Relaxed structures from a DFT study of interstitial O in amorphous Ga2O3

They can include metastable forms and reference structures, such as a clean host or a free molecule. Learned potentials proposed many of the starting structures, and made any amorphous part.

A periodic cell (Ga72O109), relaxed in r2SCAN:
181
Lattice="12.9577 0 0 0 12.9577 0 0 0 12.9577" pbc="T T T"
O 3.432 0.478 0.021
Ga 9.159 2.116 0.062
O 11.755 12.398 0.133
O 8.01 7.218 0.232
O 1.505 5.331 0.308
O 10.375 9.079 0.326
Ga 8.015 11.964 0.425
Ga 3.71 2.157 0.643
O 2.08 2.932 0.688
O 10.631 3.061 0.746
O 0.093 7.822 0.694
O 2.893 8.145 0.663
O 4.994 10.977 0.659
Ga 0.576 12.026 0.65
O 9.197 0.511 0.819
O 8.111 3.453 0.806
Ga 6.348 3.905 0.807
O 11.38 5.643 0.887
O 5.756 8.302 0.93
Ga 9.653 4.716 0.957
Ga 1.401 8.771 1.535
O 6.201 5.548 1.626
O 1.09 10.518 1.609
Ga 10.665 12.512 1.701
O 9.222 11.2 1.798
Ga 4.275 8.305 1.938
Ga 1.475 4.297 1.966
Ga 12.302 6.712 2.025
O 6.943 12.406 1.968
Ga 8.016 7.12 2.069
O 5.845 2.582 2.23
Ga 10.358 9.625 2.183
O 4.377 2.635 2.336
O 0.682 12.888 2.266
Ga 11.337 2.84 2.422
O 9.061 5.629 2.408
O 11.608 11.023 2.518
Ga 5.516 11.213 2.458
O 0.227 2.958 2.562
O 11.073 1.036 2.809
O 8.943 8.578 2.795
O 0.738 5.903 2.871
O 11.635 8.176 2.939
O 4.391 9.788 3.034
O 4.101 6.88 3.07
O 4.65 12.76 3.05
Ga 6.008 1.054 3.315
O 2.793 4.504 3.251
O 1.913 8.383 3.315
Ga 0.385 11.245 3.289
Ga 0.674 1.383 3.364
Ga 5.682 5.969 3.352
Ga 8.262 12.076 3.373
O 10.827 3.958 3.678
Ga 2.351 6.405 3.748
O 7.112 7.059 3.696
O 7.702 0.915 3.979
O 2.387 1.505 4.037
O 6.92 10.955 4.049
O 2.167 11.402 4.062
Ga 3.552 3.045 4.197
Ga 9.405 4.909 4.158
Ga 2.908 9.712 4.162
Ga 3.281 12.863 4.276
O 9.773 12.068 4.38
Ga 10.87 0.492 4.616
O 7.979 3.824 4.606
Ga 8.751 7.981 4.588
Ga 11.824 8.669 4.681
O 12.754 0.493 4.802
O 5.026 1.886 4.763
O 5.293 4.858 4.759
O 12.952 10.143 4.794
O 9.732 6.466 5.098
O 10.129 9.285 5.084
Ga 8.352 2.092 5.244
O 2.631 6.607 5.557
O 10.054 1.697 5.749
O 3.008 3.748 5.815
Ga 7.273 10.658 5.809
Ga 6.586 4.076 5.906
O 7.691 8.686 5.88
O 3.541 9.543 5.861
O 4.138 12.584 5.881
Ga 3.995 5.427 6.085
O 11.961 7.701 6.21
O 12.827 2.85 6.289
Ga 5.572 1.015 6.38
Ga 0.438 1.042 6.532
O 6.997 2.327 6.507
O 10.244 4.351 6.568
Ga 11.014 6.061 6.589
Ga 0.459 10.504 6.575
Ga 4.415 10.965 6.682
O 6.716 12.546 6.666
O 4.826 7.099 6.766
Ga 10.142 9.895 6.799
Ga 6.283 8.174 6.908
O 5.926 10.03 6.93
O 8.746 11.075 6.865
O 1.199 12.132 6.871
Ga 3.144 8.066 7.046
O 1.337 8.956 7.037
O 12.821 5.609 7.121
Ga 11.05 2.676 7.174
O 7.352 5.141 7.2
O 4.917 4.259 7.328
O 11.672 10.858 7.287
O 2.084 1.508 7.361
Ga 0.446 7.343 7.449
Ga 3.373 2.943 7.46
O 11.875 0.848 7.602
Ga 0.55 3.996 7.587
O 4.62 1.556 7.922
Ga 7.919 12.306 8.037
Ga 9.034 4.721 8.056
Ga 2.483 12.806 8.057
O 2.195 6.898 8.225
O 9.832 8.94 8.328
O 3.804 11.538 8.316
O 9.544 2.871 8.438
O 2.228 4.144 8.384
O 10.213 6.22 8.365
Ga 11.281 12.313 8.399
Ga 6.139 4.719 8.705
O 6.927 7.98 8.66
O 12.258 3.293 8.791
O 4.161 8.739 8.817
O 9.543 12.937 8.826
O 12.563 7.941 9.033
Ga 8.242 9.171 9.256
O 7.55 10.892 9.376
O 7.122 0.603 9.452
Ga 2.767 5.654 9.491
Ga 10.711 7.628 9.483
Ga 5.453 1.512 9.612
O 7.861 4.884 9.553
O 4.815 5.887 9.614
Ga 9.38 1.657 9.749
Ga 5.387 7.672 9.687
Ga 3.695 10.289 9.678
O 1.659 12.706 9.683
O 1.876 9.956 9.807
O 5.569 3.338 9.948
O 11.914 11.772 10.083
Ga 0.97 8.365 10.214
Ga 12.508 2.545 10.407
Ga 0.709 11.228 10.534
O 4.249 0.556 10.636
O 9.188 8.412 10.659
Ga 7.581 12.174 10.695
O 11.043 1.415 10.772
O 2.923 4.42 10.942
O 2.035 6.996 10.861
O 1.227 2.09 11.145
Ga 2.379 0.612 11.206
Ga 8.167 4.312 11.222
O 11.487 7.088 11.24
O 4.694 10.701 11.154
O 8.566 2.438 11.263
Ga 4.788 4.449 11.355
O 5.964 8.1 11.36
O 0.032 9.528 11.413
Ga 10.944 12.602 11.447
O 12.675 4.114 11.479
O 9.199 12.093 11.58
Ga 1.53 3.801 12.048
O 6.632 4.987 12.021
O 9.678 4.988 12.018
Ga 11.503 5.408 11.987
O 1.404 12.096 12.033
Ga 4.792 12.334 12.229
O 6.641 12.7 12.166
Ga 11.871 8.504 12.397
Ga 8.737 8.737 12.404
O 4.397 6.012 12.465
Ga 5.733 9.654 12.482
Ga 2.669 6.586 12.573
O 7.568 10.172 12.578
O 4.99 3.134 12.724
Ga 6.12 6.744 12.796

A periodic cell (Ga72O109), relaxed in HSE06:
181
Lattice="12.9577 0 0 0 12.9577 0 0 0 12.9577" pbc="T T T"
O 3.442 0.483 0.004
Ga 9.153 2.114 0.074
O 11.746 12.393 0.143
O 8.004 7.231 0.24
O 1.525 5.332 0.308
O 10.374 9.068 0.325
Ga 8.019 11.961 0.421
Ga 3.71 2.157 0.633
O 4.997 10.975 0.649
O 2.086 2.938 0.679
O 0.087 7.823 0.703
O 2.892 8.137 0.66
Ga 0.562 12.017 0.659
O 9.197 0.509 0.823
O 10.618 3.062 0.761
O 8.102 3.455 0.792
Ga 6.342 3.907 0.807
O 11.379 5.647 0.892
O 5.743 8.3 0.915
Ga 9.653 4.713 0.961
Ga 1.405 8.763 1.531
O 6.191 5.543 1.623
O 1.082 10.507 1.604
Ga 10.662 12.509 1.713
O 9.226 11.198 1.792
Ga 4.273 8.299 1.931
Ga 1.487 4.292 1.962
Ga 12.308 6.707 2.032
O 6.946 12.39 1.959
Ga 8.032 7.132 2.071
O 5.817 2.571 2.222
Ga 10.362 9.623 2.175
O 4.381 2.612 2.326
O 0.676 12.869 2.276
Ga 11.352 2.845 2.422
O 9.05 5.626 2.402
Ga 5.515 11.212 2.445
O 11.61 11.012 2.514
O 0.239 2.947 2.555
O 11.086 1.043 2.804
O 8.961 8.576 2.808
O 0.752 5.898 2.862
O 11.638 8.165 2.947
O 4.399 9.782 3.023
O 4.656 12.752 3.049
O 4.105 6.876 3.061
O 2.8 4.492 3.248
Ga 6.003 1.052 3.313
Ga 5.691 5.978 3.347
O 1.928 8.381 3.304
Ga 0.389 11.221 3.284
Ga 0.674 1.371 3.361
Ga 8.257 12.078 3.363
O 10.836 3.985 3.653
Ga 2.363 6.394 3.744
O 7.114 7.073 3.68
O 7.697 0.92 3.962
O 2.387 1.487 4.028
O 6.922 10.969 4.052
O 2.172 11.39 4.054
Ga 3.54 3.024 4.19
Ga 9.413 4.918 4.15
Ga 2.92 9.706 4.151
O 9.78 12.089 4.348
Ga 3.285 12.852 4.27
Ga 10.871 0.508 4.611
O 7.997 3.832 4.609
Ga 8.747 7.986 4.601
Ga 11.82 8.664 4.685
O 12.749 0.524 4.81
O 5.016 1.872 4.752
O 5.323 4.882 4.767
O 12.946 10.14 4.797
O 9.721 6.467 5.105
O 10.133 9.274 5.111
Ga 8.347 2.093 5.228
O 2.648 6.595 5.548
O 10.049 1.709 5.734
O 3.034 3.741 5.807
Ga 7.264 10.681 5.811
Ga 6.604 4.087 5.905
O 7.671 8.704 5.87
O 3.526 9.539 5.858
O 4.142 12.575 5.871
Ga 4.015 5.424 6.08
O 11.983 7.668 6.188
O 12.823 2.859 6.317
Ga 5.569 1.016 6.374
Ga 0.429 1.051 6.54
O 6.99 2.331 6.477
O 10.249 4.356 6.583
Ga 11.015 6.06 6.599
Ga 0.446 10.5 6.578
Ga 4.389 10.962 6.682
O 6.726 12.561 6.663
O 4.827 7.114 6.76
Ga 10.131 9.909 6.811
Ga 6.271 8.202 6.91
O 5.912 10.051 6.92
O 8.741 11.09 6.862
O 1.178 12.13 6.874
Ga 3.14 8.056 7.034
O 1.328 8.958 7.046
Ga 11.047 2.679 7.171
O 7.358 5.122 7.218
O 12.811 5.61 7.165
O 4.916 4.27 7.331
O 11.663 10.861 7.299
O 2.081 1.499 7.363
Ga 3.37 2.944 7.453
Ga 0.443 7.343 7.46
O 11.862 0.846 7.597
Ga 0.54 3.999 7.617
O 4.625 1.571 7.91
Ga 7.915 12.316 8.043
Ga 9.038 4.719 8.066
Ga 2.45 12.796 8.067
O 2.198 6.895 8.216
O 9.828 8.943 8.33
O 3.77 11.53 8.31
O 9.559 2.872 8.442
O 2.231 4.143 8.38
O 10.205 6.227 8.367
Ga 11.278 12.318 8.409
Ga 6.138 4.71 8.71
O 6.92 8.004 8.657
O 12.265 3.278 8.814
O 4.16 8.74 8.822
O 9.54 12.948 8.84
O 12.561 7.942 9.042
Ga 8.244 9.175 9.259
O 7.097 0.591 9.447
O 7.57 10.899 9.38
Ga 2.777 5.657 9.481
Ga 10.709 7.629 9.484
Ga 5.44 1.509 9.603
O 7.863 4.862 9.562
O 4.82 5.892 9.607
Ga 5.388 7.675 9.685
Ga 3.689 10.285 9.678
O 1.648 12.702 9.697
Ga 9.421 1.669 9.759
O 1.874 9.957 9.836
O 5.56 3.335 9.948
O 11.911 11.774 10.091
Ga 0.965 8.368 10.222
Ga 12.52 2.545 10.429
O 4.24 0.553 10.627
Ga 0.703 11.227 10.55
O 9.191 8.416 10.658
Ga 7.586 12.187 10.691
O 11.062 1.408 10.784
O 2.923 4.433 10.938
O 2.034 7 10.855
O 1.239 2.097 11.148
O 4.689 10.698 11.15
Ga 2.377 0.611 11.211
Ga 8.169 4.307 11.234
O 11.484 7.081 11.242
O 8.589 2.436 11.266
Ga 4.789 4.45 11.353
O 5.968 8.1 11.355
O 0.02 9.522 11.416
O 12.676 4.112 11.498
Ga 10.943 12.597 11.457
O 9.196 12.106 11.584
Ga 1.538 3.81 12.047
O 6.633 4.987 12.021
O 9.679 4.985 12.028
Ga 11.5 5.406 11.997
O 1.386 12.107 12.043
Ga 4.794 12.329 12.219
O 6.64 12.689 12.161
O 4.403 6.016 12.449
Ga 11.869 8.491 12.401
Ga 8.737 8.737 12.401
Ga 5.738 9.654 12.475
Ga 2.677 6.585 12.559
O 7.572 10.169 12.577
O 4.984 3.145 12.726
Ga 6.122 6.745 12.794

A periodic cell (Ga72O109, charge -1, net moment 1 μB), relaxed in r2SCAN:
181
Lattice="12.9577 0 0 0 12.9577 0 0 0 12.9577" pbc="T T T"
O 3.437 0.498 0.014
Ga 9.156 2.077 0.085
O 8.026 7.181 0.216
O 11.717 12.424 0.211
O 1.5 5.349 0.291
O 10.408 8.95 0.286
Ga 8.078 11.906 0.395
O 8.131 3.583 0.518
O 4.93 10.968 0.618
O 2.078 2.948 0.678
O 10.622 3.088 0.707
O 0.138 7.823 0.669
O 2.917 8.157 0.655
Ga 0.532 12.036 0.667
Ga 3.704 2.136 0.783
Ga 6.352 3.922 0.892
Ga 9.67 4.761 0.862
O 11.421 5.632 0.863
O 5.789 8.327 0.906
O 9.144 0.543 0.975
Ga 1.431 8.778 1.531
O 6.261 5.623 1.635
O 1.101 10.513 1.586
O 9.297 11.068 1.58
Ga 1.513 4.328 1.944
Ga 4.31 8.311 1.914
O 6.942 12.25 1.886
Ga 10.585 12.471 1.876
Ga 12.333 6.73 1.991
Ga 8.016 7.049 2.06
Ga 10.363 9.589 2.111
Ga 11.396 2.932 2.345
O 0.817 12.853 2.284
O 6.354 2.789 2.365
O 9.098 5.561 2.394
Ga 5.447 11.246 2.408
O 4.189 2.328 2.527
O 11.639 10.967 2.534
O 0.268 3.044 2.602
O 11.389 1.111 2.726
O 8.974 8.508 2.762
O 0.748 5.924 2.865
O 11.65 8.164 2.922
O 4.401 9.79 3.017
O 4.132 6.911 3.074
O 2.825 4.557 3.234
O 4.665 12.745 3.168
Ga 0.551 1.359 3.331
O 1.928 8.391 3.316
Ga 0.41 11.208 3.281
Ga 5.705 1.367 3.359
Ga 5.694 5.973 3.377
Ga 8.023 12.239 3.393
Ga 2.366 6.435 3.743
O 7.159 7.025 3.723
O 10.656 3.672 3.763
O 9.773 12.409 3.798
O 7.391 0.914 4.111
O 6.945 10.915 4.087
O 2.165 11.356 4.093
O 2.223 1.466 4.192
Ga 3.377 3.025 4.205
Ga 9.388 4.859 4.165
Ga 2.948 9.69 4.182
Ga 3.211 12.859 4.309
Ga 10.863 0.709 4.522
Ga 8.771 7.964 4.56
O 7.938 3.837 4.681
Ga 11.814 8.679 4.66
O 12.688 0.468 4.838
O 5.296 4.921 4.811
O 12.946 10.137 4.804
O 4.886 2.009 4.943
O 9.772 6.441 5.057
O 10.121 9.33 5.051
Ga 8.257 2.085 5.26
O 2.631 6.653 5.551
O 9.945 1.62 5.802
O 2.917 3.812 5.834
Ga 7.305 10.589 5.816
O 7.748 8.638 5.914
O 3.599 9.556 5.875
O 4.081 12.601 5.922
Ga 6.526 4.072 5.968
Ga 3.968 5.44 6.091
O 11.929 7.722 6.205
O 12.786 2.845 6.277
Ga 5.533 1.012 6.423
Ga 0.428 1.037 6.526
O 6.96 2.321 6.582
O 10.225 4.341 6.585
Ga 10.999 6.054 6.583
Ga 0.469 10.518 6.569
Ga 4.497 10.99 6.687
O 8.804 11.172 6.75
O 6.623 12.5 6.733
O 4.826 7.09 6.786
Ga 10.154 9.905 6.788
Ga 6.313 8.12 6.913
O 1.202 12.145 6.884
O 1.353 8.965 7.011
O 5.969 9.981 6.95
O 12.82 5.616 7.069
Ga 3.164 8.093 7.063
Ga 11.036 2.669 7.196
O 4.892 4.245 7.345
O 7.326 5.138 7.256
O 11.68 10.865 7.294
O 2.052 1.531 7.376
Ga 0.452 7.351 7.402
Ga 3.348 2.955 7.454
O 11.884 0.865 7.642
Ga 0.545 4.002 7.555
O 4.563 1.543 7.964
Ga 7.92 12.309 8.02
Ga 2.522 12.828 8.042
Ga 9.019 4.698 8.092
O 2.188 6.907 8.218
O 9.823 8.948 8.301
O 3.832 11.539 8.309
O 2.202 4.151 8.401
O 10.2 6.218 8.356
Ga 11.291 12.316 8.416
O 9.557 2.848 8.451
O 6.936 7.952 8.674
O 12.259 3.327 8.783
Ga 6.126 4.686 8.759
O 4.16 8.738 8.808
O 9.545 12.925 8.824
O 12.566 7.96 8.984
Ga 8.248 9.143 9.261
O 7.106 0.578 9.442
O 7.613 10.884 9.352
Ga 2.775 5.653 9.486
Ga 10.726 7.623 9.46
Ga 5.448 1.494 9.622
O 7.86 4.784 9.601
O 4.799 5.884 9.601
Ga 5.375 7.657 9.674
Ga 3.704 10.297 9.662
O 1.708 12.695 9.685
Ga 9.427 1.632 9.764
O 1.886 9.96 9.78
O 5.537 3.313 9.995
O 11.919 11.767 10.103
Ga 0.983 8.363 10.164
Ga 12.547 2.54 10.376
Ga 0.728 11.236 10.526
O 4.261 0.529 10.644
O 9.223 8.373 10.635
Ga 7.592 12.165 10.686
O 11.101 1.401 10.757
O 2.042 7.002 10.844
O 2.938 4.425 10.949
O 1.257 2.091 11.118
O 4.723 10.702 11.116
Ga 2.393 0.61 11.231
O 11.57 7.07 11.187
O 8.605 2.369 11.264
Ga 8.152 4.254 11.311
O 5.941 8.089 11.343
Ga 4.779 4.423 11.429
O 0.055 9.523 11.378
O 12.708 4.097 11.466
Ga 10.987 12.61 11.498
O 9.207 12.194 11.601
O 9.722 5.037 11.932
Ga 11.546 5.401 11.943
Ga 1.555 3.792 12.042
O 6.58 5.022 11.984
O 1.36 12.119 12.04
Ga 4.8 12.346 12.214
O 6.654 12.668 12.161
Ga 11.919 8.478 12.356
Ga 8.754 8.693 12.385
Ga 5.74 9.664 12.446
O 4.378 6.018 12.507
O 7.584 10.14 12.454
Ga 2.661 6.603 12.562
Ga 6.117 6.75 12.776
O 4.964 3.162 12.854

A periodic cell (Ga72O109, charge -1, net moment 1 μB), relaxed in HSE06:
181
Lattice="12.9577 0 0 0 12.9577 0 0 0 12.9577" pbc="T T T"
Ga 9.15 2.083 0.101
O 8.013 7.202 0.224
O 11.709 12.424 0.221
O 1.515 5.348 0.291
O 10.402 8.948 0.289
Ga 8.08 11.901 0.389
O 8.123 3.59 0.503
O 4.924 10.967 0.598
O 2.098 2.959 0.672
O 0.125 7.821 0.684
O 2.907 8.149 0.651
Ga 0.515 12.025 0.681
Ga 3.717 2.141 0.781
O 10.6 3.091 0.751
Ga 6.346 3.936 0.873
Ga 9.668 4.765 0.873
O 11.414 5.641 0.868
O 5.769 8.327 0.888
O 9.139 0.542 0.973
Ga 1.427 8.77 1.528
O 6.24 5.619 1.629
O 1.086 10.501 1.592
O 9.305 11.071 1.571
Ga 1.523 4.32 1.941
Ga 4.301 8.304 1.903
O 6.946 12.22 1.878
Ga 10.578 12.475 1.881
Ga 12.333 6.719 2.007
Ga 8.023 7.081 2.062
Ga 10.364 9.593 2.111
O 6.37 2.75 2.315
O 0.783 12.839 2.298
Ga 11.41 2.946 2.372
O 9.066 5.574 2.382
Ga 5.436 11.244 2.383
O 4.22 2.342 2.513
O 11.634 10.965 2.542
O 0.286 3.016 2.58
O 11.357 1.129 2.751
O 8.985 8.521 2.78
O 0.761 5.915 2.857
O 11.65 8.152 2.934
O 4.4 9.787 2.999
O 4.129 6.908 3.065
O 4.659 12.742 3.137
O 2.826 4.545 3.234
Ga 0.561 1.351 3.338
Ga 5.706 1.351 3.344
O 1.935 8.384 3.305
Ga 0.407 11.192 3.287
Ga 5.698 5.987 3.368
Ga 8.02 12.231 3.384
O 10.769 3.849 3.736
Ga 2.373 6.42 3.738
O 7.145 7.057 3.703
O 9.77 12.392 3.801
O 7.403 0.922 4.073
O 6.942 10.935 4.101
O 2.17 11.35 4.087
O 2.236 1.451 4.176
Ga 3.388 3.005 4.187
Ga 9.394 4.893 4.151
Ga 2.95 9.686 4.16
Ga 3.226 12.851 4.299
Ga 10.868 0.675 4.531
Ga 8.753 7.986 4.579
O 7.971 3.84 4.666
Ga 11.808 8.67 4.668
O 12.692 0.479 4.843
O 5.331 4.933 4.808
O 12.942 10.129 4.813
O 4.886 1.973 4.922
O 9.734 6.456 5.083
O 10.127 9.318 5.082
Ga 8.256 2.082 5.235
O 2.65 6.629 5.543
O 9.955 1.65 5.757
O 2.956 3.793 5.817
Ga 7.284 10.651 5.837
O 7.717 8.681 5.907
O 3.571 9.531 5.86
O 4.114 12.574 5.894
Ga 6.56 4.086 5.959
Ga 3.994 5.428 6.081
O 11.951 7.683 6.186
O 12.792 2.844 6.303
Ga 5.543 1.004 6.41
Ga 0.423 1.037 6.535
O 6.961 2.329 6.541
O 10.234 4.343 6.603
Ga 10.997 6.05 6.591
Ga 0.455 10.504 6.58
Ga 4.431 10.965 6.68
O 6.683 12.534 6.713
O 4.832 7.104 6.774
Ga 10.141 9.91 6.805
O 8.806 11.176 6.773
Ga 6.29 8.169 6.912
O 5.939 10.022 6.946
O 1.181 12.132 6.895
Ga 3.153 8.063 7.044
O 1.341 8.956 7.028
O 12.809 5.609 7.117
Ga 11.038 2.67 7.189
O 4.902 4.253 7.341
O 7.342 5.116 7.271
O 11.672 10.858 7.314
O 2.057 1.511 7.376
Ga 3.356 2.947 7.439
Ga 0.444 7.342 7.421
O 11.864 0.851 7.622
Ga 0.541 3.998 7.585
O 4.582 1.554 7.943
Ga 7.932 12.325 8.037
Ga 9.028 4.692 8.104
Ga 2.473 12.811 8.07
O 2.19 6.889 8.207
O 9.819 8.939 8.306
O 3.782 11.526 8.3
O 2.215 4.14 8.388
O 10.197 6.218 8.364
Ga 11.291 12.315 8.43
O 9.574 2.844 8.453
O 6.924 7.984 8.666
O 12.274 3.297 8.804
Ga 6.13 4.676 8.757
O 4.151 8.733 8.806
O 9.551 12.937 8.85
O 12.562 7.957 8.999
Ga 8.249 9.149 9.263
O 7.085 0.568 9.441
O 7.632 10.893 9.36
Ga 2.784 5.648 9.474
Ga 10.72 7.619 9.466
Ga 5.436 1.491 9.612
O 7.864 4.761 9.607
O 4.805 5.886 9.59
Ga 5.373 7.659 9.667
Ga 3.694 10.286 9.66
O 1.683 12.695 9.713
Ga 9.469 1.647 9.78
O 1.881 9.96 9.818
O 5.528 3.309 9.989
O 11.916 11.769 10.117
Ga 0.972 8.366 10.181
Ga 12.559 2.539 10.404
O 4.248 0.524 10.628
O 9.221 8.378 10.635
Ga 0.721 11.232 10.556
Ga 7.596 12.178 10.685
O 11.121 1.395 10.776
O 2.037 7.005 10.837
O 2.936 4.436 10.941
O 1.269 2.097 11.131
O 4.719 10.7 11.104
Ga 2.39 0.611 11.247
O 11.562 7.064 11.194
O 8.631 2.37 11.271
Ga 8.157 4.253 11.321
O 5.939 8.09 11.334
Ga 4.779 4.427 11.418
O 0.039 9.516 11.391
O 12.708 4.096 11.488
Ga 10.982 12.606 11.51
O 9.204 12.196 11.607
O 9.725 5.032 11.946
Ga 1.564 3.801 12.045
O 6.58 5.028 11.978
Ga 11.544 5.4 11.956
O 1.349 12.125 12.062
Ga 4.8 12.343 12.196
O 6.651 12.66 12.156
Ga 11.911 8.464 12.367
Ga 8.752 8.698 12.382
Ga 5.74 9.665 12.433
O 4.38 6.024 12.484
Ga 2.664 6.602 12.548
O 7.582 10.138 12.453
O 4.963 3.172 12.842
Ga 6.114 6.754 12.769
O 3.454 0.509 12.956

A periodic cell (Ga72O109, charge -1, net moment 1 μB), relaxed in HSE06:
181
Lattice="12.9577 0 0 0 12.9577 0 0 0 12.9577" pbc="T T T"
Ga 9.15 2.124 0.077
O 11.705 12.327 0.157
O 1.494 5.363 0.252
O 8.003 7.25 0.279
O 10.369 9.081 0.359
Ga 7.994 11.933 0.402
O 4.934 10.967 0.628
O 2.403 3.178 0.696
O 8.105 3.501 0.73
O 0.078 7.836 0.7
O 2.832 8.171 0.682
Ga 0.513 11.927 0.704
O 9.152 0.505 0.791
Ga 4.006 2.121 0.801
O 10.616 3.033 0.819
Ga 6.314 3.819 0.858
O 11.404 5.646 0.876
O 5.71 8.304 0.921
Ga 9.69 4.7 0.968
O 6.181 5.494 1.618
Ga 1.348 8.807 1.585
O 0.985 10.522 1.742
Ga 10.607 12.531 1.71
O 9.2 11.202 1.78
O 5.552 2.419 1.911
Ga 1.534 4.407 1.94
Ga 4.232 8.337 1.929
O 6.872 12.325 1.887
Ga 12.299 6.719 2.029
Ga 8.082 7.138 2.1
Ga 10.358 9.67 2.223
O 0.575 12.945 2.224
O 2.965 1.971 2.423
O 0.291 2.994 2.371
O 9.097 5.627 2.407
Ga 5.414 11.245 2.442
Ga 11.395 2.783 2.481
O 11.537 11.098 2.651
O 0.785 5.948 2.841
O 10.94 1.033 2.857
Ga 1.209 1.508 2.858
O 8.988 8.586 2.857
O 4.107 6.892 3.04
O 11.652 8.175 2.955
O 4.296 9.823 3.011
O 4.563 12.783 3.074
Ga 5.818 1.218 3.224
O 2.817 4.522 3.287
Ga 5.691 5.991 3.324
O 1.912 8.378 3.335
Ga 8.097 12.114 3.318
O 10.954 4.056 3.619
Ga 0.221 11.513 3.575
O 7.13 7.062 3.676
Ga 2.381 6.459 3.76
O 7.516 0.976 3.863
Ga 9.481 4.901 4.149
Ga 2.813 9.779 4.15
O 6.807 10.983 4.054
O 2.119 11.475 4.086
Ga 3.275 2.989 4.274
O 9.516 12.074 4.42
Ga 3.251 12.899 4.378
Ga 10.794 0.344 4.625
O 2.022 1.37 4.554
O 8.039 3.826 4.556
Ga 8.786 7.976 4.64
O 4.802 1.919 4.694
Ga 11.887 8.622 4.705
O 5.348 4.941 4.785
O 12.583 12.936 4.838
O 0.062 10.068 4.864
Ga 8.314 2.05 5.127
O 9.734 6.44 5.132
O 10.206 9.221 5.172
O 2.666 6.625 5.556
O 10.004 1.659 5.671
Ga 6.643 4.121 5.846
O 3.482 9.579 5.848
Ga 7.278 10.74 5.795
O 2.956 3.801 5.876
O 7.682 8.735 5.854
O 4.226 12.578 5.888
Ga 4.03 5.445 6.091
O 12.095 7.526 6.131
O 12.832 2.754 6.215
Ga 0.498 0.937 6.306
Ga 5.562 1.007 6.339
O 6.924 2.336 6.34
O 10.291 4.292 6.552
Ga 11.081 5.977 6.598
Ga 0.473 10.455 6.641
O 6.812 12.608 6.632
O 4.85 7.153 6.748
Ga 4.369 10.956 6.701
Ga 6.286 8.249 6.906
Ga 10.152 9.888 6.852
O 5.921 10.09 6.913
O 8.754 11.049 6.903
O 1.243 12.079 6.905
Ga 3.154 8.069 7.026
Ga 11.069 2.567 7.104
O 1.35 8.911 7.127
O 7.4 5.075 7.206
O 12.852 5.496 7.214
O 4.908 4.291 7.335
O 2.069 1.496 7.38
O 11.695 10.8 7.37
O 11.897 0.776 7.461
Ga 3.385 2.934 7.479
Ga 0.498 7.241 7.464
Ga 0.58 3.849 7.568
O 4.658 1.577 7.892
Ga 7.96 12.325 8.039
Ga 9.083 4.659 8.052
Ga 2.423 12.826 8.136
O 2.258 6.819 8.17
O 9.833 8.888 8.347
O 3.753 11.542 8.325
O 9.59 2.817 8.403
O 2.221 4.066 8.435
O 10.25 6.169 8.358
Ga 11.327 12.325 8.396
Ga 6.171 4.692 8.693
O 6.923 8.018 8.654
O 12.316 3.132 8.775
O 4.156 8.741 8.82
O 9.584 12.946 8.846
O 12.58 7.882 9.025
Ga 8.253 9.17 9.28
O 7.125 0.597 9.431
O 7.584 10.897 9.373
O 7.909 4.818 9.544
Ga 2.791 5.625 9.455
Ga 10.725 7.587 9.473
Ga 5.458 1.513 9.599
O 4.847 5.888 9.602
Ga 5.394 7.676 9.688
Ga 3.681 10.285 9.677
Ga 9.446 1.669 9.768
O 1.654 12.748 9.778
O 5.581 3.337 9.916
O 1.864 9.981 9.858
O 11.94 11.804 10.097
Ga 0.94 8.392 10.219
Ga 12.547 2.525 10.441
O 4.253 0.539 10.592
Ga 0.718 11.259 10.599
O 9.188 8.41 10.682
Ga 7.592 12.187 10.674
O 11.078 1.407 10.816
O 2.03 7.035 10.832
O 2.946 4.461 10.921
O 4.697 10.691 11.131
O 11.482 7.091 11.242
Ga 2.417 0.634 11.301
O 1.241 2.102 11.272
O 8.608 2.442 11.258
Ga 8.169 4.323 11.253
Ga 4.823 4.502 11.333
O 12.701 4.133 11.448
O 5.967 8.102 11.359
O 12.943 9.536 11.409
Ga 10.937 12.583 11.461
O 9.198 12.074 11.567
Ga 1.576 3.842 12.01
O 9.71 4.971 12.027
O 6.638 5.066 11.964
Ga 11.521 5.41 11.984
O 1.393 12.103 12.114
O 6.637 12.68 12.132
Ga 4.8 12.323 12.197
Ga 11.849 8.503 12.411
Ga 8.733 8.745 12.422
O 4.382 6.056 12.456
Ga 2.668 6.648 12.537
Ga 5.716 9.646 12.478
O 5.018 3.181 12.623
O 7.551 10.16 12.573
Ga 6.12 6.736 12.82
O 3.51 0.538 12.948
